Relaxed structures: P21/m Ir4Si5(001) on P-6m2 WN(10-10)

4 cells of Ir4Si5(001) on 10 of WN(10-10), with [100] along [0001]; the film is strained by −1.5% and −2.0% in the plane and +1.1% along its normal. The learned potential PET-MAD placed the film on the substrate, for up to three pairs of terminations. DFT then relaxed up to 6 Å on each side of the interface, with the rest of the substrate held and the rest of the film rigid, and the same atoms of each slab alone.

The interface (32 Ir, 50 N, 40 Si and 50 W atoms), relaxed in r2SCAN+rVV10:
172
Lattice="0 5.7755 0 -14.2244 0 0 0 0 38.4" pbc="T T F"
W -11.379 2.885 7.509
W -8.534 2.885 7.509
W -5.689 2.885 7.509
W -2.845 2.885 7.509
W 0 2.885 7.509
W -11.379 5.773 7.509
W -8.534 5.773 7.509
W -5.689 5.773 7.509
W -2.845 5.773 7.509
W 0 5.773 7.509
N -12.801 1.442 8.22
N -9.956 1.442 8.22
N -7.111 1.442 8.22
N -4.266 1.442 8.22
N -1.422 1.442 8.22
N -12.801 4.33 8.22
N -9.956 4.33 8.22
N -7.111 4.33 8.22
N -4.266 4.33 8.22
N -1.422 4.33 8.22
W -12.804 2.886 9.875
W -9.959 2.886 9.875
W -7.114 2.886 9.875
W -4.269 2.886 9.875
W -1.424 2.886 9.875
W -12.804 5.774 9.875
W -9.959 5.774 9.875
W -7.114 5.774 9.875
W -4.269 5.774 9.875
W -1.424 5.774 9.875
N -11.38 1.445 10.719
N -8.535 1.445 10.719
N -5.69 1.445 10.719
N -2.845 1.445 10.719
N 0 1.445 10.719
N -11.38 4.333 10.719
N -8.535 4.333 10.719
N -5.69 4.333 10.719
N -2.845 4.333 10.719
N 0 4.333 10.719
W -11.379 0 12.353
W -8.535 0 12.353
W -5.69 0 12.353
W -2.845 0 12.353
W 0 0 12.353
W -11.379 2.888 12.353
W -8.535 2.888 12.353
W -5.69 2.888 12.353
W -2.845 2.888 12.353
W 0 2.888 12.353
N -12.802 1.444 13.174
N -9.957 1.444 13.174
N -7.112 1.444 13.174
N -4.267 1.444 13.174
N -1.422 1.444 13.174
N -12.802 4.332 13.174
N -9.957 4.332 13.174
N -7.112 4.332 13.174
N -4.267 4.332 13.174
N -1.422 4.332 13.174
W -12.789 0.006 14.818
W -9.949 0.005 14.836
W -4.276 0.005 14.836
W -1.435 0.006 14.817
W -12.792 2.885 14.831
W -9.957 2.89 14.832
W -7.112 2.878 14.826
W -4.267 2.89 14.832
W -1.432 2.885 14.831
W -7.112 5.772 14.853
N 0 4.342 15.547
N -11.37 1.44 15.621
N -2.855 1.44 15.62
N 0 1.433 15.627
N -8.543 1.457 15.608
N -5.682 1.457 15.608
N -11.365 4.345 15.586
N -8.536 4.336 15.625
N -5.688 4.335 15.626
N -2.86 4.345 15.586
W -11.382 2.913 17.227
W -2.842 2.913 17.225
W 0.001 2.932 17.2
W 0.001 5.734 17.231
W -11.381 5.751 17.242
W -2.843 5.75 17.24
W -8.518 2.901 17.278
W -5.706 2.9 17.28
W -8.516 5.744 17.257
W -5.708 5.745 17.259
N -7.114 1.397 17.911
N -12.826 4.319 17.935
N -1.399 4.318 17.934
N -9.892 1.43 18.025
N -4.329 1.43 18.026
N -12.787 1.463 18.033
N -1.434 1.461 18.03
N -10.064 4.348 18.211
N -7.11 4.35 18.229
N -4.158 4.348 18.211
Si -9.023 1.762 19.62
Si -5.187 1.765 19.626
Si -12.511 1.699 19.765
Si -1.702 1.692 19.762
Si -10.486 4.486 20.073
Si -7.108 4.505 20.145
Si -3.73 4.487 20.069
Si -14.219 4.638 20.575
Ir -8.855 0.01 21.146
Ir -5.359 0.009 21.146
Ir -7.109 2.323 21.145
Ir -14.222 2.32 21.233
Ir -10.677 2.343 21.172
Ir -3.527 2.345 21.171
Ir -12.252 5.702 21.197
Ir -1.965 5.699 21.196
Si -8.857 3.593 22.15
Si -5.354 3.589 22.148
Si -12.411 3.559 22.259
Si -1.799 3.561 22.268
Si -10.621 0.692 23.029
Si -7.106 0.713 22.991
Si -3.589 0.692 23.029
Si -14.216 0.691 23.072
Ir -7.104 2.907 23.946
Ir -8.847 5.193 23.945
Ir -5.364 5.193 23.943
Ir -14.215 2.913 23.975
Ir -10.637 2.91 23.954
Ir -3.575 2.911 23.954
Ir -12.416 5.211 23.975
Ir -1.792 5.213 23.976
Si -8.868 1.636 24.864
Si -5.343 1.634 24.865
Si -12.42 1.656 24.877
Si -1.789 1.659 24.877
Si -14.217 4.589 25.676
Si -10.661 4.589 25.676
Si -7.105 4.589 25.676
Si -3.549 4.589 25.676
Ir -12.441 0.094 26.74
Ir -8.885 0.094 26.74
Ir -5.329 0.094 26.74
Ir -1.772 0.094 26.74
Ir -14.219 2.337 26.777
Ir -10.662 2.337 26.777
Ir -7.106 2.337 26.777
Ir -3.55 2.337 26.777
Si -12.439 3.642 27.381
Si -8.882 3.642 27.381
Si -5.326 3.642 27.381
Si -1.77 3.642 27.381
Si -14.217 0.505 28.399
Si -10.661 0.505 28.399
Si -7.105 0.505 28.399
Si -3.548 0.505 28.399
Si -14.219 3.108 29.144
Si -10.662 3.108 29.144
Si -7.106 3.108 29.144
Si -3.55 3.108 29.144
Ir -12.441 4.654 29.499
Ir -8.885 4.654 29.499
Ir -5.329 4.654 29.499
Ir -1.773 4.654 29.499
Ir -14.218 1.282 30.578
Ir -10.662 1.282 30.578
Ir -7.106 1.282 30.578
Ir -3.55 1.282 30.578
Si -12.439 2.735 30.956
Si -8.883 2.735 30.956
Si -5.327 2.735 30.956
Si -1.77 2.735 30.956

The strained slab of P21/m Ir4Si5(001) alone (32 Ir and 40 Si atoms), relaxed in r2SCAN+rVV10:
72
Lattice="0 5.7755 0 -14.2244 0 0 0 0 25.6" pbc="T T F"
Si -12.429 1.811 7.18
Si -8.873 1.811 7.18
Si -5.317 1.811 7.18
Si -1.761 1.811 7.18
Si -14.206 4.555 8.029
Si -10.65 4.555 8.029
Si -7.094 4.555 8.029
Si -3.538 4.555 8.029
Ir -12.428 0.032 8.733
Ir -8.872 0.032 8.733
Ir -5.316 0.032 8.733
Ir -1.76 0.032 8.733
Ir -14.207 2.309 8.658
Ir -10.651 2.309 8.658
Ir -7.095 2.309 8.658
Ir -3.539 2.309 8.658
Si -12.429 3.6 9.745
Si -8.873 3.6 9.745
Si -5.317 3.6 9.745
Si -1.76 3.6 9.745
Si -14.206 0.725 10.539
Si -10.65 0.725 10.539
Si -7.094 0.725 10.539
Si -3.538 0.725 10.539
Ir -14.206 2.938 11.474
Ir -10.65 2.938 11.474
Ir -7.094 2.938 11.474
Ir -3.538 2.938 11.474
Ir -12.428 5.227 11.496
Ir -8.872 5.227 11.496
Ir -5.316 5.227 11.496
Ir -1.76 5.227 11.496
Si -12.428 1.668 12.398
Si -8.872 1.668 12.398
Si -5.316 1.668 12.398
Si -1.76 1.668 12.398
Si -14.206 4.608 13.198
Si -10.65 4.608 13.198
Si -7.094 4.608 13.198
Si -3.538 4.608 13.198
Ir -12.43 0.113 14.262
Ir -8.873 0.113 14.262
Ir -5.317 0.113 14.262
Ir -1.761 0.113 14.262
Ir -14.207 2.355 14.3
Ir -10.651 2.355 14.3
Ir -7.095 2.355 14.3
Ir -3.539 2.355 14.3
Si -12.427 3.66 14.903
Si -8.871 3.66 14.903
Si -5.315 3.66 14.903
Si -1.759 3.66 14.903
Si -14.206 0.523 15.922
Si -10.65 0.523 15.922
Si -7.093 0.523 15.922
Si -3.537 0.523 15.922
Si -14.207 3.126 16.666
Si -10.651 3.126 16.666
Si -7.095 3.126 16.666
Si -3.539 3.126 16.666
Ir -12.43 4.672 17.021
Ir -8.874 4.672 17.021
Ir -5.318 4.672 17.021
Ir -1.762 4.672 17.021
Ir -14.207 1.3 18.1
Ir -10.651 1.3 18.1
Ir -7.095 1.3 18.1
Ir -3.539 1.3 18.1
Si -12.428 2.753 18.479
Si -8.872 2.753 18.479
Si -5.316 2.753 18.479
Si -1.759 2.753 18.479

The interface (32 Ir, 50 N, 40 Si and 50 W atoms), relaxed in r2SCAN+rVV10:
172
Lattice="0 5.7755 0 -14.2244 0 0 0 0 38.4" pbc="T T F"
W -11.379 2.885 7.407
W -8.534 2.885 7.407
W -5.689 2.885 7.407
W -2.845 2.885 7.407
W 0 2.885 7.407
W -11.379 5.773 7.407
W -8.534 5.773 7.407
W -5.689 5.773 7.407
W -2.845 5.773 7.407
W 0 5.773 7.407
N -12.801 1.442 8.118
N -9.956 1.442 8.118
N -7.111 1.442 8.118
N -4.266 1.442 8.118
N -1.422 1.442 8.118
N -12.801 4.33 8.118
N -9.956 4.33 8.118
N -7.111 4.33 8.118
N -4.266 4.33 8.118
N -1.422 4.33 8.118
W -12.804 2.886 9.773
W -9.959 2.886 9.773
W -7.114 2.886 9.773
W -4.269 2.886 9.773
W -1.424 2.886 9.773
W -12.804 5.774 9.773
W -9.959 5.774 9.773
W -7.114 5.774 9.773
W -4.269 5.774 9.773
W -1.424 5.774 9.773
N -11.38 1.445 10.617
N -8.535 1.445 10.617
N -5.69 1.445 10.617
N -2.845 1.445 10.617
N 0 1.445 10.617
N -11.38 4.333 10.617
N -8.535 4.333 10.617
N -5.69 4.333 10.617
N -2.845 4.333 10.617
N 0 4.333 10.617
W -11.379 0 12.251
W -8.535 0 12.251
W -5.69 0 12.251
W -2.845 0 12.251
W 0 0 12.251
W -11.379 2.888 12.251
W -8.535 2.888 12.251
W -5.69 2.888 12.251
W -2.845 2.888 12.251
W 0 2.888 12.251
N -12.802 1.444 13.072
N -9.957 1.444 13.072
N -7.112 1.444 13.072
N -4.267 1.444 13.072
N -1.422 1.444 13.072
N -12.802 4.332 13.072
N -9.957 4.332 13.072
N -7.112 4.332 13.072
N -4.267 4.332 13.072
N -1.422 4.332 13.072
W -12.817 0.015 14.745
W -4.253 0.016 14.745
W -12.794 2.892 14.729
W -9.959 2.873 14.725
W -7.111 2.873 14.726
W -4.276 2.893 14.729
W -1.423 2.915 14.718
W -9.963 5.764 14.721
W -7.106 5.764 14.721
W -1.423 0.037 14.771
N -8.535 1.436 15.468
N -11.389 1.456 15.502
N -5.681 1.456 15.503
N -14.209 4.313 15.489
N -11.39 4.326 15.501
N -8.535 4.335 15.483
N -5.68 4.326 15.501
N -2.86 4.314 15.49
N -2.84 1.505 15.552
N -0.006 1.505 15.552
W -11.354 5.748 17.142
W -8.535 5.719 17.129
W -5.716 5.748 17.142
W -2.84 0.033 17.151
W -0.005 0.033 17.151
W -8.535 2.814 17.164
W -11.329 2.893 17.152
W -5.74 2.893 17.152
W -14.22 2.97 17.189
W -2.849 2.97 17.189
N -9.944 1.338 17.79
N -7.126 1.338 17.79
N -1.423 4.426 17.776
N -12.723 1.436 17.928
N -4.346 1.436 17.928
N -9.968 4.33 17.901
N -7.102 4.33 17.901
N -12.86 4.372 17.936
N -4.21 4.371 17.936
N -1.422 1.541 17.994
Si -12.19 1.883 19.603
Si -4.877 1.883 19.603
Si -8.533 2.277 19.741
Si -1.422 2.278 19.678
Ir -13.671 3.659 19.938
Ir -3.397 3.659 19.938
Ir -10.507 3.573 19.952
Ir -6.559 3.573 19.952
Ir -8.534 0.306 21.102
Ir -1.422 0.372 21.14
Ir -12.152 0.166 21.169
Ir -4.913 0.165 21.17
Si -10.38 1.776 21.482
Si -6.687 1.776 21.482
Si -13.856 1.851 21.509
Si -3.211 1.852 21.509
Si -10.334 4.324 22.186
Si -6.733 4.324 22.186
Si -13.878 4.358 22.218
Si -3.189 4.358 22.218
Si -8.533 1.219 23.233
Si -12.091 1.215 23.27
Si -4.976 1.215 23.27
Si -1.421 1.234 23.277
Ir -10.307 2.514 23.843
Ir -6.76 2.514 23.843
Ir -13.863 2.529 23.855
Ir -3.204 2.529 23.855
Ir -12.081 4.772 23.892
Ir -8.533 4.769 23.851
Ir -4.985 4.772 23.892
Ir -1.421 4.774 23.863
Si -13.867 0.282 24.963
Si -10.311 0.282 24.963
Si -6.755 0.282 24.963
Si -3.199 0.282 24.963
Si -12.09 3.233 25.749
Si -8.534 3.233 25.749
Si -4.978 3.233 25.749
Si -1.421 3.233 25.749
Ir -12.09 5.466 26.634
Ir -8.534 5.466 26.634
Ir -4.978 5.466 26.634
Ir -1.422 5.466 26.634
Ir -13.868 1.97 26.665
Ir -10.312 1.97 26.665
Ir -6.756 1.97 26.665
Ir -3.2 1.97 26.665
Si -13.868 4.192 27.591
Si -10.312 4.192 27.591
Si -6.755 4.192 27.591
Si -3.199 4.192 27.591
Si -12.09 1.338 28.402
Si -8.534 1.338 28.402
Si -4.978 1.338 28.402
Si -1.422 1.338 28.402
Ir -12.092 4.855 29.401
Ir -8.536 4.855 29.401
Ir -4.98 4.855 29.401
Ir -1.424 4.855 29.401
Ir -13.869 2.601 29.475
Ir -10.312 2.601 29.475
Ir -6.756 2.601 29.475
Ir -3.2 2.601 29.475
Si -13.869 0.356 30.09
Si -10.313 0.356 30.09
Si -6.757 0.356 30.09
Si -3.201 0.356 30.09
Si -12.091 3.147 31.029
Si -8.535 3.147 31.029
Si -4.979 3.147 31.029
Si -1.423 3.147 31.029

The strained slab of P21/m Ir4Si5(001) alone (32 Ir and 40 Si atoms), relaxed in r2SCAN+rVV10:
72
Lattice="0 5.7755 0 -14.2244 0 0 0 0 25.6" pbc="T T F"
Si -12.088 1.847 7.014
Si -4.976 1.847 7.014
Si -8.532 2.422 7.289
Si -1.42 2.422 7.289
Ir -13.613 3.541 7.549
Ir -10.563 3.541 7.549
Ir -6.501 3.541 7.549
Ir -3.451 3.541 7.549
Ir -12.087 0.081 8.626
Ir -4.975 0.081 8.626
Ir -8.532 0.32 8.617
Ir -1.42 0.32 8.617
Si -13.809 1.729 8.973
Si -10.366 1.73 8.973
Si -6.697 1.729 8.973
Si -3.254 1.73 8.973
Si -13.878 4.343 9.715
Si -10.298 4.343 9.715
Si -6.766 4.343 9.715
Si -3.186 4.342 9.715
Si -12.088 1.177 10.736
Si -8.532 1.21 10.742
Si -4.976 1.177 10.736
Si -1.42 1.21 10.742
Ir -13.858 2.492 11.335
Ir -10.318 2.492 11.335
Ir -6.745 2.492 11.335
Ir -3.206 2.492 11.335
Ir -12.088 4.748 11.394
Ir -8.532 4.748 11.362
Ir -4.976 4.748 11.394
Ir -1.419 4.748 11.362
Si -13.866 0.268 12.463
Si -10.31 0.268 12.463
Si -6.753 0.268 12.463
Si -3.197 0.268 12.463
Si -12.088 3.219 13.249
Si -8.532 3.219 13.249
Si -4.976 3.219 13.249
Si -1.42 3.219 13.249
Ir -12.089 5.452 14.134
Ir -8.533 5.452 14.134
Ir -4.977 5.452 14.134
Ir -1.421 5.452 14.134
Ir -13.867 1.956 14.165
Ir -10.31 1.956 14.165
Ir -6.754 1.956 14.165
Ir -3.198 1.956 14.165
Si -13.866 4.178 15.091
Si -10.31 4.178 15.091
Si -6.754 4.178 15.091
Si -3.198 4.178 15.091
Si -12.088 1.324 15.902
Si -8.532 1.324 15.902
Si -4.976 1.324 15.902
Si -1.42 1.324 15.902
Ir -12.091 4.841 16.901
Ir -8.535 4.841 16.901
Ir -4.979 4.841 16.901
Ir -1.423 4.841 16.901
Ir -13.867 2.587 16.974
Ir -10.311 2.587 16.974
Ir -6.755 2.587 16.974
Ir -3.199 2.587 16.974
Si -13.867 0.342 17.59
Si -10.311 0.342 17.59
Si -6.755 0.342 17.59
Si -3.199 0.342 17.59
Si -12.089 3.133 18.528
Si -8.533 3.133 18.528
Si -4.977 3.133 18.528
Si -1.421 3.133 18.528

The interface (32 Ir, 50 N, 40 Si and 50 W atoms), relaxed in r2SCAN+rVV10:
172
Lattice="0 5.7755 0 -14.2244 0 0 0 0 38.4" pbc="T T F"
W -11.379 2.885 7.689
W -8.534 2.885 7.689
W -5.689 2.885 7.689
W -2.845 2.885 7.689
W 0 2.885 7.689
W -11.379 5.773 7.689
W -8.534 5.773 7.689
W -5.689 5.773 7.689
W -2.845 5.773 7.689
W 0 5.773 7.689
N -12.801 1.442 8.4
N -9.956 1.442 8.4
N -7.111 1.442 8.4
N -4.266 1.442 8.4
N -1.422 1.442 8.4
N -12.801 4.33 8.4
N -9.956 4.33 8.4
N -7.111 4.33 8.4
N -4.266 4.33 8.4
N -1.422 4.33 8.4
W -12.804 2.886 10.055
W -9.959 2.886 10.055
W -7.114 2.886 10.055
W -4.269 2.886 10.055
W -1.424 2.886 10.055
W -12.804 5.774 10.055
W -9.959 5.774 10.055
W -7.114 5.774 10.055
W -4.269 5.774 10.055
W -1.424 5.774 10.055
N -11.38 1.445 10.899
N -8.535 1.445 10.899
N -5.69 1.445 10.899
N -2.845 1.445 10.899
N 0 1.445 10.899
N -11.38 4.333 10.899
N -8.535 4.333 10.899
N -5.69 4.333 10.899
N -2.845 4.333 10.899
N 0 4.333 10.899
W -11.379 0 12.533
W -8.535 0 12.533
W -5.69 0 12.533
W -2.845 0 12.533
W 0 0 12.533
W -11.379 2.888 12.533
W -8.535 2.888 12.533
W -5.69 2.888 12.533
W -2.845 2.888 12.533
W 0 2.888 12.533
N -12.802 1.444 13.355
N -9.957 1.444 13.355
N -7.112 1.444 13.355
N -4.267 1.444 13.355
N -1.422 1.444 13.355
N -12.802 4.332 13.355
N -9.957 4.332 13.355
N -7.112 4.332 13.355
N -4.267 4.332 13.355
N -1.422 4.332 13.355
W -1.423 2.859 14.925
W -12.802 0.004 15.008
W -4.268 0.003 15.008
W -9.987 2.849 15.021
W -7.082 2.849 15.021
W -12.803 2.925 14.987
W -4.267 2.924 14.987
W -9.981 5.743 15.003
W -7.089 5.743 15.003
N -14.152 1.564 15.651
N -2.918 1.564 15.651
N -8.535 4.286 15.723
N -11.393 1.413 15.796
N -8.535 1.421 15.772
N -5.677 1.413 15.796
N -11.413 4.305 15.816
N -5.656 4.305 15.816
W -1.422 0.025 15.857
N -2.831 4.194 15.899
N -0.014 4.194 15.899
W -8.535 5.691 17.347
W -14.197 2.642 17.41
W -2.873 2.643 17.41
N -1.422 1.123 17.544
W -11.326 2.807 17.51
W -5.743 2.807 17.51
W -8.535 2.896 17.469
W -11.351 5.685 17.479
W -5.718 5.685 17.479
N -12.861 1.285 18.035
N -4.208 1.285 18.035
N -9.925 1.346 18.061
N -7.144 1.346 18.061
N -9.933 4.327 18.084
N -7.137 4.328 18.084
W -2.717 5.385 18.162
W -0.126 5.385 18.16
N -1.422 3.742 18.546
N -12.532 4.272 18.581
N -4.536 4.271 18.58
Ir -13.681 1.577 19.948
Ir -3.388 1.577 19.948
Ir -10.495 1.618 20.021
Ir -6.572 1.618 20.021
Si -1.422 2.96 20.138
Si -8.534 3.102 20.156
Si -12.159 3.448 20.161
Si -4.909 3.449 20.16
Si -1.422 0.186 20.551
Si -8.534 0.327 20.898
Si -12.087 0.305 21.193
Si -4.981 0.305 21.193
Si -13.856 2.876 21.934
Si -3.212 2.876 21.934
Si -10.349 2.909 21.982
Si -6.719 2.909 21.982
Ir -1.422 4.212 22.23
Ir -8.534 4.214 22.364
Ir -12.116 4.211 22.529
Ir -4.952 4.211 22.529
Ir -14.003 0.672 22.645
Ir -3.065 0.672 22.645
Ir -10.253 0.687 22.683
Ir -6.815 0.687 22.683
Si -12.13 1.929 23.691
Si -4.938 1.928 23.691
Si -8.534 2.048 23.686
Si -1.422 2.084 23.668
Si -13.883 4.936 24.48
Si -10.312 4.931 24.498
Si -6.757 4.931 24.498
Si -3.186 4.936 24.48
Ir -13.868 1.386 25.383
Ir -10.312 1.386 25.383
Ir -6.756 1.386 25.383
Ir -3.2 1.386 25.383
Ir -12.091 3.675 25.375
Ir -8.535 3.675 25.375
Ir -4.979 3.675 25.375
Ir -1.423 3.675 25.375
Si -12.089 0.11 26.303
Si -8.533 0.11 26.303
Si -4.977 0.11 26.303
Si -1.421 0.11 26.303
Si -13.866 3.064 27.125
Si -10.31 3.064 27.125
Si -6.754 3.064 27.125
Si -3.198 3.064 27.125
Ir -13.867 0.773 28.146
Ir -10.311 0.773 28.146
Ir -6.755 0.773 28.146
Ir -3.198 0.773 28.146
Ir -12.089 4.33 28.143
Ir -8.533 4.33 28.143
Ir -4.977 4.33 28.143
Ir -1.421 4.33 28.143
Si -12.087 2.058 28.778
Si -8.531 2.058 28.778
Si -4.975 2.058 28.778
Si -1.419 2.058 28.778
Si -13.863 4.858 29.979
Si -10.307 4.858 29.979
Si -6.751 4.858 29.979
Si -3.195 4.858 29.979
Si -13.867 1.518 30.673
Si -10.311 1.518 30.673
Si -6.755 1.518 30.673
Si -3.199 1.518 30.673
Ir -12.09 3.119 30.735
Ir -8.534 3.119 30.735
Ir -4.978 3.119 30.735
Ir -1.422 3.119 30.735

The strained slab of P21/m Ir4Si5(001) alone (32 Ir and 40 Si atoms), relaxed in r2SCAN+rVV10:
72
Lattice="0 5.7755 0 -14.2244 0 0 0 0 24" pbc="T T F"
Ir -13.79 1.926 6.643
Ir -10.387 1.926 6.643
Ir -6.678 1.926 6.643
Ir -3.275 1.926 6.643
Si -12.089 3.612 6.713
Si -4.976 3.612 6.713
Si -8.533 3.379 6.757
Si -1.42 3.379 6.757
Si -12.089 0.27 7.395
Si -4.976 0.27 7.395
Si -8.533 0.432 7.47
Si -1.42 0.432 7.47
Si -13.838 3.063 8.594
Si -10.339 3.063 8.594
Si -6.726 3.063 8.594
Si -3.227 3.063 8.594
Ir -8.533 4.361 9.104
Ir -1.42 4.361 9.104
Ir -12.089 4.383 9.214
Ir -4.976 4.383 9.214
Ir -13.858 0.826 9.288
Ir -10.319 0.826 9.288
Ir -6.746 0.826 9.288
Ir -3.207 0.826 9.288
Si -12.089 2.124 10.291
Si -8.533 2.122 10.269
Si -4.977 2.124 10.291
Si -1.42 2.122 10.269
Si -13.873 5.07 11.107
Si -10.306 5.07 11.107
Si -6.761 5.07 11.107
Si -3.193 5.07 11.107
Ir -13.867 1.512 12.016
Ir -10.31 1.512 12.016
Ir -6.754 1.512 12.016
Ir -3.198 1.512 12.016
Ir -12.09 3.8 12.008
Ir -8.534 3.8 12.008
Ir -4.977 3.8 12.008
Ir -1.421 3.8 12.008
Si -12.088 0.236 12.937
Si -8.532 0.236 12.937
Si -4.976 0.236 12.937
Si -1.419 0.236 12.937
Si -13.864 3.19 13.759
Si -10.308 3.19 13.759
Si -6.752 3.19 13.759
Si -3.196 3.19 13.759
Ir -13.865 0.899 14.78
Ir -10.309 0.899 14.78
Ir -6.753 0.899 14.78
Ir -3.197 0.899 14.78
Ir -12.087 4.455 14.776
Ir -8.531 4.455 14.776
Ir -4.975 4.455 14.776
Ir -1.419 4.455 14.776
Si -12.085 2.184 15.411
Si -8.529 2.184 15.411
Si -4.973 2.184 15.411
Si -1.417 2.184 15.411
Si -13.862 4.984 16.612
Si -10.306 4.984 16.612
Si -6.75 4.984 16.612
Si -3.193 4.984 16.612
Si -13.865 1.644 17.307
Si -10.309 1.644 17.307
Si -6.753 1.644 17.307
Si -3.197 1.644 17.307
Ir -12.089 3.245 17.369
Ir -8.533 3.245 17.369
Ir -4.977 3.245 17.369
Ir -1.42 3.245 17.369
